Relaxed structures from a DFT study of AlCl3 adsorbed on AlN(10-10), with one F on each top Al and one H on each top N

They can include metastable forms and reference structures, such as a clean host or a free molecule. Learned potentials proposed many of the starting structures, and made any amorphous part.

A slab (Al49Cl3F12H12N48), relaxed in r2SCAN+rVV10 with the first 60 atoms held:
124
Lattice="10.556 0 0 -4.6852 8.7729 0 0 0 33" pbc="T T F"
F 1.662 0.183 5
F 4.399 1.645 5
F 7.137 3.107 5
F -0.681 4.57 5
F 2.057 6.031 5
F 4.794 7.494 5
H 8.136 1.237 5.637
H 0.318 2.699 5.636
H 3.056 4.161 5.636
H 5.794 5.623 5.637
H -2.025 7.085 5.637
H 0.713 8.548 5.637
Al 1.38 0.71 6.552
N 8.307 0.917 6.597
Al 4.118 2.172 6.552
N 0.489 2.379 6.597
Al 6.856 3.635 6.552
N 3.227 3.841 6.597
Al -0.963 5.097 6.552
N 5.964 5.304 6.597
Al 1.775 6.559 6.552
N -1.854 6.766 6.597
Al 4.513 8.021 6.552
N 0.884 8.228 6.597
Al 6.636 0.751 7.45
Al -1.182 2.213 7.45
Al 1.556 3.675 7.45
Al 4.294 5.137 7.45
Al -3.524 6.599 7.45
Al -0.787 8.061 7.45
N 3.015 0.944 7.467
N 5.753 2.406 7.467
N -2.066 3.868 7.467
N 0.672 5.33 7.467
N 3.41 6.792 7.467
N -4.408 8.254 7.467
N 6.924 0.213 9.236
N -0.894 1.675 9.236
N 1.843 3.137 9.236
N 4.581 4.599 9.236
N -3.237 6.062 9.236
N -0.499 7.524 9.236
Al 0 0 9.25
Al 2.738 1.462 9.25
Al 5.476 2.924 9.25
Al -2.342 4.386 9.25
Al 0.395 5.848 9.25
Al 3.133 7.311 9.25
Al 5.278 0.001 10.14
Al 8.015 1.463 10.14
Al 0.197 2.925 10.14
Al 2.935 4.387 10.14
Al 5.673 5.849 10.14
Al -2.146 7.311 10.14
N 1.646 0.213 10.15
N 4.383 1.675 10.15
N 7.121 3.137 10.151
N -0.697 4.6 10.151
N 2.041 6.062 10.15
N 4.779 7.524 10.15
Al 1.369 0.732 11.939
N 8.294 0.943 11.93
Al 4.108 2.193 11.941
N 0.474 2.407 11.931
Al 6.843 3.655 11.94
N 3.212 3.866 11.93
Al -0.974 5.119 11.942
N 5.95 5.33 11.928
Al 1.765 6.581 11.94
N -1.869 6.793 11.93
Al 4.502 8.041 11.941
N 0.87 8.255 11.928
Al 6.647 0.731 12.83
N 3.012 0.945 12.845
Al 9.382 2.193 12.826
N 5.753 2.405 12.842
Al 1.568 3.657 12.826
N 8.489 3.866 12.843
Al 4.304 5.117 12.83
N 0.674 5.33 12.843
Al 7.041 6.579 12.828
N 3.41 6.792 12.842
Al -0.775 8.043 12.828
N -4.407 8.257 12.845
Al 10.545 0.013 14.631
N 6.93 0.211 14.608
Al 2.733 1.478 14.631
N -0.886 1.678 14.62
Al 5.466 2.94 14.633
N 1.836 3.132 14.62
Al 8.19 4.405 14.629
N 4.579 4.593 14.608
Al 0.393 5.878 14.629
N 7.315 6.06 14.61
Al 3.125 7.327 14.632
N -0.496 7.526 14.609
N 1.657 0.192 15.488
Al 8.025 1.435 15.535
N 4.401 1.64 15.473
Al 0.188 2.942 15.464
N 7.136 3.1 15.48
Al 2.953 4.364 15.535
N -0.692 4.59 15.463
Al 5.681 5.823 15.527
N 2.064 6.029 15.48
Al -2.132 7.286 15.52
N 4.798 7.49 15.473
Al 0.609 8.752 15.527
H 4.236 1.967 16.432
H -0.859 4.905 16.43
H 4.618 7.809 16.432
H 1.526 0.437 16.474
H 7.006 3.419 16.45
H 1.871 6.314 16.45
F 8.409 0.829 17.038
F 3.243 3.708 17.038
F 0.407 2.533 17.148
F 5.923 5.292 17.078
F -1.874 6.803 17.081
F 0.917 8.256 17.078
Cl 8.456 3.586 18.583
Cl 0.924 5.203 18.581
Al -0.01 3.312 18.788
Cl 0.74 1.915 20.13

A slab (Al49Cl3F12H12N48), relaxed in r2SCAN+rVV10 with the first 60 atoms held:
124
Lattice="10.556 0 0 -4.6852 8.7729 0 0 0 33" pbc="T T F"
F 1.662 0.183 5
F 4.399 1.645 5
F 7.137 3.107 5
F -0.681 4.57 5
F 2.057 6.031 5
F 4.794 7.494 5
H 8.136 1.237 5.637
H 0.318 2.699 5.636
H 3.056 4.161 5.636
H 5.794 5.623 5.637
H -2.025 7.085 5.637
H 0.713 8.548 5.637
Al 1.38 0.71 6.552
N 8.307 0.917 6.597
Al 4.118 2.172 6.552
N 0.489 2.379 6.597
Al 6.856 3.635 6.552
N 3.227 3.841 6.597
Al -0.963 5.097 6.552
N 5.964 5.304 6.597
Al 1.775 6.559 6.552
N -1.854 6.766 6.597
Al 4.513 8.021 6.552
N 0.884 8.228 6.597
Al 6.636 0.751 7.45
Al -1.182 2.213 7.45
Al 1.556 3.675 7.45
Al 4.294 5.137 7.45
Al -3.524 6.599 7.45
Al -0.787 8.061 7.45
N 3.015 0.944 7.467
N 5.753 2.406 7.467
N -2.066 3.868 7.467
N 0.672 5.33 7.467
N 3.41 6.792 7.467
N -4.408 8.254 7.467
N 6.924 0.213 9.236
N -0.894 1.675 9.236
N 1.843 3.137 9.236
N 4.581 4.599 9.236
N -3.237 6.062 9.236
N -0.499 7.524 9.236
Al 0 0 9.25
Al 2.738 1.462 9.25
Al 5.476 2.924 9.25
Al -2.342 4.386 9.25
Al 0.395 5.848 9.25
Al 3.133 7.311 9.25
Al 5.278 0.001 10.14
Al 8.015 1.463 10.14
Al 0.197 2.925 10.14
Al 2.935 4.387 10.14
Al 5.673 5.849 10.14
Al -2.146 7.311 10.14
N 1.646 0.213 10.15
N 4.383 1.675 10.15
N 7.121 3.137 10.151
N -0.697 4.6 10.151
N 2.041 6.062 10.15
N 4.779 7.524 10.15
Al 1.368 0.731 11.941
N 8.294 0.944 11.928
Al 4.107 2.195 11.94
N 0.473 2.405 11.928
Al 6.844 3.654 11.942
N 3.21 3.867 11.924
Al -0.974 5.118 11.942
N 5.951 5.33 11.931
Al 1.764 6.58 11.941
N -1.869 6.792 11.932
Al 4.502 8.042 11.941
N 0.872 8.255 11.927
Al 6.649 0.732 12.829
N 3.016 0.943 12.844
Al -1.173 2.194 12.829
N 5.752 2.405 12.844
Al 1.565 3.656 12.825
N -2.067 3.871 12.847
Al 4.3 5.117 12.823
N 0.671 5.331 12.846
Al 7.041 6.576 12.831
N 3.409 6.793 12.843
Al -0.771 8.045 12.818
N -4.406 8.25 12.847
Al 10.537 0.021 14.631
N 6.925 0.211 14.608
Al 2.729 1.494 14.628
N 9.66 1.673 14.609
Al 5.467 2.945 14.634
N 1.842 3.14 14.603
Al 8.208 4.39 14.64
N 4.576 4.595 14.595
Al 0.391 5.861 14.636
N -3.228 6.058 14.634
Al 3.123 7.33 14.633
N -0.494 7.521 14.602
N 1.659 0.193 15.474
Al 8.028 1.438 15.534
N 4.398 1.647 15.482
Al 0.212 2.897 15.523
N 7.137 3.103 15.482
Al 2.947 4.364 15.525
N -0.678 4.57 15.487
Al 5.665 5.822 15.519
N 2.058 6.033 15.485
Al -2.136 7.324 15.454
N 4.794 7.493 15.479
Al 0.61 8.758 15.521
H 1.473 0.486 16.443
H 4.228 1.968 16.443
H 6.986 3.425 16.448
H 1.893 6.35 16.447
H 4.651 7.803 16.45
H -0.848 4.783 16.479
F 5.903 5.196 17.035
F 8.301 0.882 17.072
F 0.509 2.356 17.062
F 3.224 3.812 17.065
F -1.721 6.927 17.09
F 0.858 8.191 17.062
Cl -2.154 4.478 18.679
Cl -4.074 7.697 18.711
Al -2.259 6.6 18.824
Cl -0.805 7.448 20.045

A slab (Al49Cl3F12H12N48), relaxed in r2SCAN+rVV10 with the first 60 atoms held:
124
Lattice="10.556 0 0 -4.6852 8.7729 0 0 0 33" pbc="T T F"
F 1.662 0.183 5
F 4.399 1.645 5
F 7.137 3.107 5
F -0.681 4.57 5
F 2.057 6.031 5
F 4.794 7.494 5
H 8.136 1.237 5.637
H 0.318 2.699 5.636
H 3.056 4.161 5.636
H 5.794 5.623 5.637
H -2.025 7.085 5.637
H 0.713 8.548 5.637
Al 1.38 0.71 6.552
N 8.307 0.917 6.597
Al 4.118 2.172 6.552
N 0.489 2.379 6.597
Al 6.856 3.635 6.552
N 3.227 3.841 6.597
Al -0.963 5.097 6.552
N 5.964 5.304 6.597
Al 1.775 6.559 6.552
N -1.854 6.766 6.597
Al 4.513 8.021 6.552
N 0.884 8.228 6.597
Al 6.636 0.751 7.45
Al -1.182 2.213 7.45
Al 1.556 3.675 7.45
Al 4.294 5.137 7.45
Al -3.524 6.599 7.45
Al -0.787 8.061 7.45
N 3.015 0.944 7.467
N 5.753 2.406 7.467
N -2.066 3.868 7.467
N 0.672 5.33 7.467
N 3.41 6.792 7.467
N -4.408 8.254 7.467
N 6.924 0.213 9.236
N -0.894 1.675 9.236
N 1.843 3.137 9.236
N 4.581 4.599 9.236
N -3.237 6.062 9.236
N -0.499 7.524 9.236
Al 0 0 9.25
Al 2.738 1.462 9.25
Al 5.476 2.924 9.25
Al -2.342 4.386 9.25
Al 0.395 5.848 9.25
Al 3.133 7.311 9.25
Al 5.278 0.001 10.14
Al 8.015 1.463 10.14
Al 0.197 2.925 10.14
Al 2.935 4.387 10.14
Al 5.673 5.849 10.14
Al -2.146 7.311 10.14
N 1.646 0.213 10.15
N 4.383 1.675 10.15
N 7.121 3.137 10.151
N -0.697 4.6 10.151
N 2.041 6.062 10.15
N 4.779 7.524 10.15
Al 1.369 0.731 11.941
N 8.294 0.945 11.931
Al 4.107 2.195 11.939
N 0.475 2.405 11.932
Al 6.845 3.656 11.942
N 3.211 3.868 11.931
Al -0.974 5.118 11.94
N 5.95 5.33 11.928
Al 1.764 6.58 11.941
N -1.868 6.792 11.928
Al 4.5 8.043 11.939
N 0.87 8.254 11.928
Al 6.644 0.734 12.828
N 3.014 0.947 12.842
Al -1.169 2.19 12.831
N 5.75 2.408 12.841
Al 1.568 3.652 12.831
N -2.061 3.865 12.844
Al 4.304 5.121 12.828
N 0.673 5.325 12.844
Al -3.516 6.581 12.826
N 3.41 6.795 12.841
Al -0.776 8.044 12.826
N 6.145 8.256 12.842
Al 10.547 0.003 14.634
N 6.926 0.219 14.608
Al 2.741 1.471 14.634
N -0.885 1.671 14.629
Al 5.459 2.948 14.629
N 1.842 3.127 14.628
Al 8.199 4.41 14.626
N 4.574 4.601 14.609
Al 0.383 5.874 14.625
N 7.317 6.059 14.604
Al 3.123 7.338 14.629
N -0.496 7.524 14.604
N 1.669 0.17 15.458
Al 8.009 1.458 15.518
N 4.404 1.651 15.481
Al 0.206 2.911 15.495
N 7.13 3.124 15.462
Al 2.943 4.39 15.518
N -0.678 4.564 15.49
Al 5.683 5.827 15.531
N 2.048 6.047 15.462
Al -2.127 7.277 15.516
N 4.787 7.493 15.481
Al 0.606 8.752 15.531
H 6.963 3.43 16.428
H -0.864 4.913 16.439
H 1.886 6.356 16.428
H 1.56 0.37 16.458
H 4.212 1.922 16.456
H 4.668 7.804 16.457
F -1.818 6.697 17.041
F 8.272 1.061 17.103
F 0.477 2.409 17.145
F 3.125 3.952 17.103
F 5.966 5.255 17.063
F 0.924 8.199 17.062
Cl 3.008 1.258 18.533
Cl 5.898 8.448 18.537
Al 0.923 1.587 18.756
Cl 0.209 2.943 20.154

A slab (Al49Cl3F12H12N48), relaxed in r2SCAN+rVV10 with the first 60 atoms held:
124
Lattice="10.556 0 0 -4.6852 8.7729 0 0 0 33" pbc="T T F"
F 1.662 0.183 5
F 4.399 1.645 5
F 7.137 3.107 5
F -0.681 4.57 5
F 2.057 6.031 5
F 4.794 7.494 5
H 8.136 1.237 5.637
H 0.318 2.699 5.636
H 3.056 4.161 5.636
H 5.794 5.623 5.637
H -2.025 7.085 5.637
H 0.713 8.548 5.637
Al 1.38 0.71 6.552
N 8.307 0.917 6.597
Al 4.118 2.172 6.552
N 0.489 2.379 6.597
Al 6.856 3.635 6.552
N 3.227 3.841 6.597
Al -0.963 5.097 6.552
N 5.964 5.304 6.597
Al 1.775 6.559 6.552
N -1.854 6.766 6.597
Al 4.513 8.021 6.552
N 0.884 8.228 6.597
Al 6.636 0.751 7.45
Al -1.182 2.213 7.45
Al 1.556 3.675 7.45
Al 4.294 5.137 7.45
Al -3.524 6.599 7.45
Al -0.787 8.061 7.45
N 3.015 0.944 7.467
N 5.753 2.406 7.467
N -2.066 3.868 7.467
N 0.672 5.33 7.467
N 3.41 6.792 7.467
N -4.408 8.254 7.467
N 6.924 0.213 9.236
N -0.894 1.675 9.236
N 1.843 3.137 9.236
N 4.581 4.599 9.236
N -3.237 6.062 9.236
N -0.499 7.524 9.236
Al 0 0 9.25
Al 2.738 1.462 9.25
Al 5.476 2.924 9.25
Al -2.342 4.386 9.25
Al 0.395 5.848 9.25
Al 3.133 7.311 9.25
Al 5.278 0.001 10.14
Al 8.015 1.463 10.14
Al 0.197 2.925 10.14
Al 2.935 4.387 10.14
Al 5.673 5.849 10.14
Al -2.146 7.311 10.14
N 1.646 0.213 10.15
N 4.383 1.675 10.15
N 7.121 3.137 10.151
N -0.697 4.6 10.151
N 2.041 6.062 10.15
N 4.779 7.524 10.15
Al 1.369 0.731 11.941
N 8.295 0.944 11.927
Al 4.106 2.193 11.941
N 0.476 2.406 11.928
Al 6.845 3.657 11.941
N 3.211 3.867 11.928
Al -0.975 5.117 11.942
N 5.948 5.329 11.925
Al 1.764 6.58 11.941
N -1.867 6.792 11.931
Al 4.502 8.042 11.941
N 0.868 8.254 11.932
Al 6.652 0.734 12.819
N 3.016 0.94 12.847
Al -1.169 2.194 12.829
N 5.753 2.405 12.844
Al 1.565 3.656 12.829
N -2.066 3.867 12.844
Al 4.303 5.118 12.825
N 0.671 5.333 12.847
Al 7.037 6.579 12.823
N 3.409 6.793 12.846
Al -0.777 8.038 12.831
N -4.409 8.255 12.843
Al -0.01 0.019 14.633
N 6.928 0.21 14.603
Al 2.719 1.483 14.631
N -0.893 1.673 14.608
Al 5.466 2.956 14.629
N 1.841 3.135 14.609
Al -2.351 4.407 14.634
N 4.58 4.602 14.603
Al 0.39 5.853 14.64
N 7.313 6.057 14.595
Al 3.129 7.323 14.636
N -0.491 7.52 14.634
Al 5.287 0.014 15.455
N 1.661 0.182 15.479
Al 8.033 1.447 15.522
N 4.397 1.656 15.474
Al 0.209 2.901 15.534
N 7.136 3.109 15.482
Al 2.95 4.359 15.523
N -0.681 4.565 15.482
Al 5.685 5.826 15.525
N 2.059 6.032 15.487
Al -2.153 7.284 15.52
N 4.796 7.495 15.485
H 1.518 0.492 16.45
H 4.211 1.948 16.444
H 6.966 3.429 16.444
H -0.834 4.887 16.448
H 4.631 7.812 16.448
H 1.891 6.247 16.48
F -1.914 6.654 17.034
F 8.281 0.881 17.063
F 0.484 2.346 17.072
F 3.245 3.821 17.063
F 5.961 5.275 17.065
F 1.014 8.39 17.091
Cl 3.339 0.39 18.704
Cl 0.579 5.956 18.698
Al 0.475 8.077 18.826
Cl 6.611 0.171 20.038

A slab (Al49Cl3F12H12N48), relaxed in r2SCAN+rVV10 with the first 60 atoms held:
124
Lattice="10.556 0 0 -4.6852 8.7729 0 0 0 33" pbc="T T F"
F 1.662 0.183 5
F 4.399 1.645 5
F 7.137 3.107 5
F -0.681 4.57 5
F 2.057 6.031 5
F 4.794 7.494 5
H 8.136 1.237 5.637
H 0.318 2.699 5.636
H 3.056 4.161 5.636
H 5.794 5.623 5.637
H -2.025 7.085 5.637
H 0.713 8.548 5.637
Al 1.38 0.71 6.552
N 8.307 0.917 6.597
Al 4.118 2.172 6.552
N 0.489 2.379 6.597
Al 6.856 3.635 6.552
N 3.227 3.841 6.597
Al -0.963 5.097 6.552
N 5.964 5.304 6.597
Al 1.775 6.559 6.552
N -1.854 6.766 6.597
Al 4.513 8.021 6.552
N 0.884 8.228 6.597
Al 6.636 0.751 7.45
Al -1.182 2.213 7.45
Al 1.556 3.675 7.45
Al 4.294 5.137 7.45
Al -3.524 6.599 7.45
Al -0.787 8.061 7.45
N 3.015 0.944 7.467
N 5.753 2.406 7.467
N -2.066 3.868 7.467
N 0.672 5.33 7.467
N 3.41 6.792 7.467
N -4.408 8.254 7.467
N 6.924 0.213 9.236
N -0.894 1.675 9.236
N 1.843 3.137 9.236
N 4.581 4.599 9.236
N -3.237 6.062 9.236
N -0.499 7.524 9.236
Al 0 0 9.25
Al 2.738 1.462 9.25
Al 5.476 2.924 9.25
Al -2.342 4.386 9.25
Al 0.395 5.848 9.25
Al 3.133 7.311 9.25
Al 5.278 0.001 10.14
Al 8.015 1.463 10.14
Al 0.197 2.925 10.14
Al 2.935 4.387 10.14
Al 5.673 5.849 10.14
Al -2.146 7.311 10.14
N 1.646 0.213 10.15
N 4.383 1.675 10.15
N 7.121 3.137 10.151
N -0.697 4.6 10.151
N 2.041 6.062 10.15
N 4.779 7.524 10.15
Al 1.369 0.732 11.94
N 8.294 0.945 11.934
Al 4.108 2.196 11.939
N 0.474 2.406 11.936
Al 6.843 3.654 11.939
N 3.21 3.867 11.934
Al -0.974 5.117 11.94
N 5.949 5.329 11.926
Al 1.766 6.581 11.938
N -1.868 6.793 11.928
Al 4.499 8.042 11.94
N 0.871 8.255 11.927
Al 6.645 0.732 12.831
N 3.015 0.951 12.84
Al -1.169 2.188 12.837
N 5.751 2.406 12.844
Al 1.568 3.652 12.836
N 8.491 3.861 12.837
Al 4.304 5.12 12.83
N 0.677 5.327 12.837
Al 7.037 6.584 12.823
N 3.409 6.794 12.844
Al -0.776 8.048 12.824
N 6.143 8.259 12.839
Al 10.549 0.002 14.635
N 6.925 0.215 14.61
Al 2.741 1.474 14.631
N -0.884 1.671 14.644
Al 5.464 2.945 14.633
N 1.836 3.128 14.642
Al 8.188 4.411 14.611
N 4.578 4.598 14.608
Al 0.389 5.883 14.612
N 7.31 6.06 14.598
Al 3.123 7.332 14.634
N -0.493 7.529 14.6
N 1.675 0.172 15.442
N -0.693 4.593 15.442
Al 8.012 1.442 15.537
N 4.404 1.649 15.486
Al 0.187 2.936 15.506
N 7.138 3.115 15.472
Al 2.953 4.377 15.533
Al 5.683 5.829 15.53
N 2.051 6.034 15.475
Al -2.127 7.275 15.508
N 4.787 7.49 15.477
Al 0.605 8.752 15.532
H 1.54 0.368 16.437
H 6.965 3.441 16.431
H -0.879 4.934 16.393
H 1.876 6.361 16.433
H 4.218 1.942 16.454
H 4.684 7.806 16.451
F -1.831 6.683 17.033
F 8.255 0.952 17.103
F 3.228 3.869 17.089
F 5.976 5.255 17.061
F 0.913 8.186 17.063
Cl 0.274 2.765 17.717
F -4.465 8.473 17.855
Cl 2.961 0.837 18.674
Al 0.867 0.817 18.919
Cl -0.013 1.08 20.77

A slab (Al48F12H12N48), relaxed in r2SCAN+rVV10 with the first 60 atoms held:
120
Lattice="10.556 0 0 -4.6852 8.7729 0 0 0 29" pbc="T T F"
F 1.662 0.183 5
F 4.399 1.645 5
F 7.137 3.107 5
F -0.681 4.57 5
F 2.057 6.031 5
F 4.794 7.494 5
H 8.136 1.237 5.637
H 0.318 2.699 5.636
H 3.056 4.161 5.636
H 5.794 5.623 5.637
H -2.025 7.085 5.637
H 0.713 8.548 5.637
Al 1.38 0.71 6.552
N 8.307 0.917 6.597
Al 4.118 2.172 6.552
N 0.489 2.379 6.597
Al 6.856 3.635 6.552
N 3.227 3.841 6.597
Al -0.963 5.097 6.552
N 5.964 5.304 6.597
Al 1.775 6.559 6.552
N -1.854 6.766 6.597
Al 4.513 8.021 6.552
N 0.884 8.228 6.597
Al 6.636 0.751 7.45
Al -1.182 2.213 7.45
Al 1.556 3.675 7.45
Al 4.294 5.137 7.45
Al -3.524 6.599 7.45
Al -0.787 8.061 7.45
N 3.015 0.944 7.467
N 5.753 2.406 7.467
N -2.066 3.868 7.467
N 0.672 5.33 7.467
N 3.41 6.792 7.467
N -4.408 8.254 7.467
Al 0 0 9.25
N 6.924 0.213 9.236
Al 2.738 1.462 9.25
N -0.894 1.675 9.236
Al 5.476 2.924 9.25
N 1.843 3.137 9.236
Al -2.342 4.386 9.25
N 4.581 4.599 9.236
Al 0.395 5.848 9.25
N -3.237 6.062 9.236
Al 3.133 7.311 9.25
N -0.499 7.524 9.236
Al 5.278 0.001 10.14
Al 8.015 1.463 10.14
Al 0.197 2.925 10.14
Al 2.935 4.387 10.14
Al 5.673 5.849 10.14
Al -2.146 7.311 10.14
N 1.646 0.213 10.15
N 4.383 1.675 10.15
N 7.121 3.137 10.151
N -0.697 4.6 10.151
N 2.041 6.062 10.15
N 4.779 7.524 10.15
Al 1.369 0.732 11.94
N 8.293 0.944 11.929
Al 4.106 2.194 11.94
N 0.474 2.406 11.929
Al 6.844 3.656 11.941
N 3.212 3.868 11.929
Al -0.974 5.119 11.941
N 5.95 5.33 11.929
Al 1.764 6.581 11.94
N -1.868 6.793 11.929
Al 4.502 8.043 11.94
N 0.87 8.255 11.929
Al 6.647 0.731 12.829
N 3.015 0.944 12.844
Al -1.171 2.193 12.829
N 5.752 2.406 12.844
Al 1.566 3.656 12.828
N -2.066 3.868 12.844
Al 4.304 5.118 12.828
N 0.672 5.331 12.844
Al -3.514 6.58 12.829
N 3.41 6.793 12.843
Al -0.776 8.042 12.829
N -4.409 8.255 12.844
Al -0.011 0.02 14.629
N 6.924 0.212 14.611
Al 2.727 1.482 14.629
N -0.895 1.675 14.611
Al 5.465 2.944 14.629
N 1.844 3.137 14.611
Al -2.353 4.406 14.63
N 4.581 4.599 14.611
Al 0.385 5.869 14.629
N -3.237 6.061 14.612
Al 3.123 7.331 14.629
N -0.499 7.523 14.611
N 1.66 0.187 15.481
Al 8.026 1.442 15.526
N 4.398 1.648 15.482
Al 0.209 2.904 15.525
N 7.135 3.111 15.482
Al 2.946 4.367 15.526
N -0.683 4.573 15.483
Al 5.684 5.828 15.525
N 2.055 6.035 15.482
Al -2.134 7.291 15.525
N 4.793 7.497 15.482
Al 0.604 8.753 15.525
H 1.489 0.506 16.442
H 4.227 1.968 16.442
H 6.963 3.431 16.443
H -0.853 4.892 16.444
H 1.884 6.356 16.442
H 4.622 7.817 16.442
F 8.309 0.913 17.077
F 0.49 2.376 17.076
F 3.229 3.838 17.077
F 5.965 5.3 17.077
F -1.853 6.764 17.077
F 0.887 8.226 17.077
